Relaxed surfaces of MgAl3Si4Cs4 (P-42m)

Miller indices refer to the conventional cell with roughly a = 6.1 Å, c = 9.4 Å. A slab's termination, or an adsorbate's site, needn't be the most stable one. Unless it was free, the lattice is the bulk crystal's, which may come from another functional.

A (001) slab with H added as an adsorbate (3 Al, 4 Cs, 1 H, 1 Mg and 4 Si atoms), relaxed in r2SCAN with the first 8 atoms held:
13
Lattice="6.1796 0 0 0 6.1796 0 0 0 22.8943" pbc="T T F"
Cs 1.526 1.526 6.893
Cs 4.653 4.653 6.893
Si 4.57 1.61 8.745
Si 1.61 4.57 8.745
Mg 0 0 10.197
Al 3.09 0 10.197
Al 0 3.09 10.197
Al 3.09 3.09 10.197
Si 4.596 4.595 11.57
Si 1.628 1.627 11.683
H 4.504 4.503 13.118
Cs 4.665 1.51 13.462
Cs 1.51 4.665 13.462

A (001) slab with OH added as an adsorbate (3 Al, 4 Cs, 1 H, 1 Mg, 1 O and 4 Si atoms), relaxed in r2SCAN with the first 8 atoms held:
14
Lattice="6.1796 0 0 0 6.1796 0 0 0 22.8943" pbc="T T F"
Cs 1.526 1.526 6.893
Cs 4.653 4.653 6.893
Si 4.57 1.61 8.745
Si 1.61 4.57 8.745
Mg 0 0 10.197
Al 3.09 0 10.197
Al 0 3.09 10.197
Al 3.09 3.09 10.197
Si 1.591 1.591 11.543
Si 4.499 4.499 11.754
H 2.614 2.611 13.208
O 1.926 1.922 13.279
Cs 4.993 1.463 13.629
Cs 1.463 4.989 13.628

A (001) slab (3 Al, 4 Cs, 1 Mg and 4 Si atoms), relaxed in r2SCAN with the first 8 atoms held:
12
Lattice="6.1796 0 0 0 6.1796 0 0 0 22.8943" pbc="T T F"
Cs 1.526 1.526 6.893
Cs 4.653 4.653 6.893
Si 4.57 1.61 8.745
Si 1.61 4.57 8.745
Mg 0 0 10.197
Al 3.09 0 10.197
Al 0 3.09 10.197
Al 3.09 3.09 10.197
Si 1.606 1.606 11.635
Si 4.574 4.574 11.635
Cs 4.65 1.532 13.48
Cs 1.532 4.65 13.48
